Relaxed structures: Fm-3m K2Pt(110) on Ia-3 Y2O3(110)

2 cells of K2Pt(110) on 1 of Y2O3(110), with [1-12] along [1-1-1]; the film is strained by −0.1% and −0.1% in the plane and +0.2% along its normal. The learned potential PET-MAD placed the film on the substrate, for up to three pairs of terminations. DFT then relaxed up to 6 Å on each side of the interface, with the rest of the substrate held and the rest of the film rigid, and the same atoms of each slab alone.

The interface (36 K, 60 O, 18 Pt and 40 Y atoms), relaxed in r2SCAN+rVV10:
154
Lattice="9.167 0 0 -3.0557 8.6428 0 0 0 56" pbc="T T F"
O 0.858 4.26 7.608
O 3.828 2.338 7.672
Y 4.315 0.217 7.797
O 6.652 5.924 7.827
O 2.449 6.985 7.869
Y 1.542 2.227 7.977
Y 4.61 6.529 8.004
O 2.268 0.02 8.216
O -0.659 1.963 8.179
Y -1.24 4.171 8.151
Y 1.724 5.346 9.318
O 5.252 0.819 9.617
O 4.039 5.229 9.595
Y -1.715 7.266 9.628
O 5.252 7.834 9.552
Y 4.409 2.998 9.707
O 6.603 3.384 9.849
O 2.087 3.108 9.894
O -0.465 5.402 9.851
Y 7.477 1.26 9.955
O 2.057 6.441 11.339
O -0.732 8.544 11.264
Y 4.379 6.633 11.385
O -0.462 2.312 11.531
Y 4.58 0.002 11.617
Y -1.515 4.332 11.603
O 6.586 6.342 11.666
Y 1.736 2.026 11.834
O 4.054 2.213 11.835
O 6.852 0.077 11.927
Y -1.329 7.422 13.224
O 6.584 3.242 13.304
O 4.05 5.587 13.312
O -0.473 5.26 13.385
Y 7.838 1.361 13.468
Y 1.726 5.683 13.468
O 0.862 0.806 13.631
O 2.061 3.468 13.55
O 0.861 7.841 13.623
Y 4.385 3.381 13.711
O 3.917 8.638 15.02
Y 7.441 4.462 15.096
O -2.329 6.713 15.101
O 3.783 1.839 15.257
Y 1.528 2.161 15.339
Y 4.583 6.482 15.339
O -0.727 2.482 15.42
O 2.329 6.251 15.577
Y 1.726 8.502 15.582
O 5.25 4.326 15.658
Y 7.838 0.94 16.967
O 2.194 3.515 17.046
O 0.994 0.853 17.128
O -0.862 5.123 17.055
Y 4.385 2.96 17.21
Y -1.726 7.282 17.21
O 0.473 7.704 17.293
O 5.638 1.08 17.374
O 5.117 7.377 17.365
Y 1.329 5.542 17.453
O 8.173 2.119 18.843
Y 1.329 2.301 18.838
O 5.385 4.231 18.762
O 2.583 6.624 19
Y 4.583 0 19.081
Y -1.528 4.321 19.081
O 3.529 2.018 19.163
Y 4.782 6.342 19.324
O -2.061 6.524 19.319
O 0.727 4.412 19.4
Y 4.794 3.108 20.692
O 0.999 1.261 20.788
O 0.469 7.559 20.791
O 5.644 0.93 20.879
Y 7.838 1.365 20.947
Y 1.724 5.67 20.976
O 5.112 7.796 21.015
O 6.981 3.536 21.115
O 3.908 5.126 21.109
Y -1.742 7.719 21.137
O 3.776 2.367 22.521
Y 4.395 0.11 22.594
O 0.883 4.3 22.558
O 6.825 6.191 22.709
Y 1.517 2.171 22.843
Y 4.521 6.481 22.878
O 2.299 6.794 22.934
O 8.446 1.917 23.056
Y -1.336 4.184 23.123
O 2.2 0.004 23.154
Y 4.38 2.974 24.511
O 3.996 5.095 24.475
Y 1.731 5.173 24.531
Y -1.757 7.279 24.47
O 5.307 7.831 24.524
O 5.18 0.811 24.583
O 6.577 3.3 24.686
Y 7.315 1.159 24.811
O 2.142 2.945 24.834
O -0.5 5.577 24.766
K 4.585 6.427 26.767
K -1.429 4.318 26.918
K 4.719 0.031 27.125
K 1.527 2.414 27.273
Pt 1.618 5.596 27.339
Pt 7.841 1.079 27.453
Pt 6.241 5.454 29.7
Pt 3.175 1.172 29.761
K 3.231 4.447 29.828
K 0.075 6.555 29.84
K 6.201 2.273 29.859
K -2.885 8.602 29.89
K 4.701 0.067 32.431
Pt 7.757 1.147 32.431
K 1.646 2.228 32.431
K -1.41 4.388 32.431
Pt 1.646 5.469 32.431
K 4.701 6.549 32.431
K 0.118 0.067 35.087
Pt 3.173 1.147 35.087
K 6.229 2.228 35.087
K 3.173 4.388 35.087
Pt 6.229 5.469 35.087
K 0.118 6.549 35.087
K 4.701 0.067 37.742
Pt 7.757 1.147 37.742
K 1.646 2.228 37.742
K -1.41 4.388 37.742
Pt 1.646 5.469 37.742
K 4.701 6.549 37.742
K 0.118 0.067 40.397
Pt 3.173 1.147 40.397
K 6.229 2.228 40.397
K 3.173 4.388 40.397
Pt 6.229 5.469 40.397
K 0.118 6.549 40.397
K 4.701 0.067 43.052
Pt 7.757 1.147 43.052
K 1.646 2.228 43.052
K -1.41 4.388 43.052
Pt 1.646 5.469 43.052
K 4.701 6.549 43.052
K 0.124 0.065 45.666
K 6.228 2.233 45.663
K 3.18 4.386 45.666
K 0.117 6.554 45.663
Pt 3.173 1.15 45.768
Pt 6.228 5.472 45.768
Pt 7.759 1.151 48.194
Pt 1.648 5.472 48.194
K 1.573 2.291 48.345
K 4.628 6.613 48.345
K 4.788 0.013 48.352
K -1.323 4.334 48.352

The strained slab of Fm-3m K2Pt(110) alone (36 K and 18 Pt atoms), relaxed in r2SCAN+rVV10:
54
Lattice="9.167 0 0 -3.0557 8.6428 0 0 0 34.56" pbc="T T F"
K 4.757 0.002 6.67
K 1.541 2.28 6.676
K -1.355 4.323 6.67
K 4.597 6.601 6.676
Pt 7.729 1.14 6.827
Pt 1.618 5.462 6.827
Pt 3.142 1.14 9.253
Pt 6.197 5.462 9.253
K 0.094 0.054 9.356
K 6.197 2.222 9.358
K 3.149 4.375 9.356
K 0.085 6.544 9.358
K 4.669 0.057 11.969
Pt 7.724 1.137 11.969
K 1.613 2.217 11.969
K -1.443 4.378 11.969
Pt 1.613 5.458 11.969
K 4.669 6.539 11.969
K 0.085 0.057 14.624
Pt 3.141 1.137 14.624
K 6.197 2.217 14.624
K 3.141 4.378 14.624
Pt 6.197 5.458 14.624
K 0.085 6.539 14.624
K 4.669 0.057 17.279
Pt 7.724 1.137 17.279
K 1.613 2.217 17.279
K -1.443 4.378 17.279
Pt 1.613 5.458 17.279
K 4.669 6.539 17.279
K 0.085 0.057 19.935
Pt 3.141 1.137 19.935
K 6.197 2.217 19.935
K 3.141 4.378 19.935
Pt 6.197 5.458 19.935
K 0.085 6.539 19.935
K 4.669 0.057 22.59
Pt 7.724 1.137 22.59
K 1.613 2.217 22.59
K -1.443 4.378 22.59
Pt 1.613 5.458 22.59
K 4.669 6.539 22.59
K 0.092 0.054 25.203
K 6.196 2.222 25.201
K 3.148 4.375 25.203
K 0.084 6.544 25.201
Pt 3.14 1.14 25.306
Pt 6.196 5.461 25.306
Pt 7.726 1.14 27.731
Pt 1.615 5.462 27.731
K 4.755 0.002 27.89
K 1.54 2.281 27.882
K -1.356 4.324 27.89
K 4.596 6.602 27.882

The interface (36 K, 60 O, 18 Pt and 40 Y atoms), relaxed in r2SCAN+rVV10:
154
Lattice="9.167 0 0 -3.0557 8.6428 0 0 0 53.76" pbc="T T F"
O 5.155 0.825 6.55
Y 1.737 5.123 6.597
O 3.927 5.138 6.637
O 5.423 8.007 6.564
Y 4.38 2.929 6.798
O -0.431 5.522 6.76
Y -1.753 7.263 6.812
O 2.05 3.072 6.884
O 6.492 3.27 6.946
Y 7.308 1.183 6.971
Y 4.395 6.605 8.176
O -0.757 8.548 8.176
O 2.039 6.404 8.307
Y -1.496 4.283 8.427
O -0.489 2.272 8.461
Y 1.501 8.625 8.493
O 6.604 6.33 8.582
O 6.793 0.095 8.829
Y 1.686 2.013 8.779
O 4.019 2.173 8.822
O 6.594 3.25 10.24
O 4.067 5.609 10.219
Y -1.328 7.403 10.192
O -0.473 5.261 10.324
Y 7.82 1.367 10.403
Y 1.728 5.679 10.423
O 2.052 3.471 10.489
O 0.85 0.788 10.578
Y 4.398 3.394 10.643
O 0.835 7.836 10.565
Y 7.441 4.462 12.029
O -2.329 6.713 12.034
O 3.917 8.638 11.953
O 3.783 1.839 12.191
Y 1.528 2.161 12.272
Y 4.583 6.482 12.272
O -0.727 2.482 12.353
O 2.329 6.251 12.51
Y 1.726 8.502 12.515
O 5.25 4.326 12.591
Y 7.838 0.94 13.9
O 2.194 3.515 13.979
O -0.862 5.123 13.988
O 0.994 0.853 14.061
Y 4.385 2.96 14.143
Y -1.726 7.282 14.143
O 0.473 7.704 14.226
O 5.638 1.08 14.307
O 5.117 7.377 14.299
Y 1.329 5.542 14.386
O 5.385 4.231 15.695
O 8.173 2.119 15.777
Y 1.329 2.301 15.771
O 2.583 6.624 15.933
Y 4.583 0 16.015
Y -1.528 4.321 16.015
O 3.529 2.018 16.096
O 0.727 4.412 16.334
Y 4.782 6.342 16.258
O -2.061 6.524 16.252
Y 4.782 3.101 17.642
O 0.994 1.265 17.73
O 0.473 7.563 17.722
O 5.638 0.939 17.803
Y 7.838 1.361 17.886
Y 1.726 5.683 17.886
O 6.973 3.52 18.041
O 3.917 5.128 18.05
O 5.117 7.789 17.968
Y -1.726 7.703 18.129
O 0.845 4.333 19.442
Y 4.384 0.152 19.536
O 3.781 2.393 19.507
Y 1.526 2.161 19.731
O 6.844 6.16 19.686
Y 4.586 6.485 19.724
O 2.326 6.815 19.836
O 8.439 1.933 20
Y -1.323 4.178 19.994
O 2.183 0.003 20.087
Y 1.733 5.3 21.403
O 5.235 7.843 21.441
O 5.247 0.833 21.5
O 4.026 5.183 21.474
Y 4.41 2.982 21.627
O 2.064 3.061 21.737
Y -1.741 7.279 21.69
O 6.62 3.384 21.759
O -0.472 5.412 21.828
Y 7.473 1.24 21.963
Y 4.348 6.691 23.108
O -0.779 8.626 23.171
O 2.079 6.442 23.285
O -0.371 2.351 23.442
Y -1.496 4.341 23.437
O 6.413 6.157 23.491
Y 4.613 0.016 23.552
Y 1.806 1.996 23.557
O 6.833 0.045 23.742
O 3.979 2.34 23.693
K -1.749 7.488 25.597
K 7.612 1.216 25.834
K 1.52 5.678 25.865
K 4.697 3.216 26.032
Pt -1.4 4.374 26.186
Pt 4.194 0.118 26.289
Pt 3.025 4.459 28.539
Pt 9.05 0.1 28.559
K 6.066 5.57 28.646
K 2.837 1.213 28.742
K 0.016 3.316 28.71
K 2.968 7.7 28.652
Pt 4.506 0.122 31.258
K 7.561 1.202 31.258
K 4.506 3.363 31.258
Pt 7.561 4.443 31.258
K 1.45 5.524 31.258
K -1.605 7.684 31.258
Pt 9.089 0.122 33.913
K 2.978 1.202 33.913
K -0.078 3.363 33.913
Pt 2.978 4.443 33.913
K 6.034 5.524 33.913
K 2.978 7.684 33.913
Pt 4.506 0.122 36.568
K 7.561 1.202 36.568
K 4.506 3.363 36.568
Pt 7.561 4.443 36.568
K 1.45 5.524 36.568
K -1.605 7.684 36.568
Pt 9.089 0.122 39.224
K 2.978 1.202 39.224
K -0.078 3.363 39.224
Pt 2.978 4.443 39.224
K 6.034 5.524 39.224
K 2.978 7.684 39.224
Pt 4.506 0.122 41.879
K 7.561 1.202 41.879
K 4.506 3.363 41.879
Pt 7.561 4.443 41.879
K 1.45 5.524 41.879
K -1.605 7.684 41.879
K 2.977 1.207 44.489
K -0.071 3.361 44.492
K 6.033 5.529 44.489
K 2.985 7.682 44.492
Pt 9.089 0.125 44.595
Pt 2.977 4.446 44.595
Pt 4.508 0.125 47.02
Pt 7.564 4.447 47.02
K 7.488 1.266 47.171
K 4.593 3.309 47.179
K 1.377 5.587 47.171
K -1.519 7.63 47.179
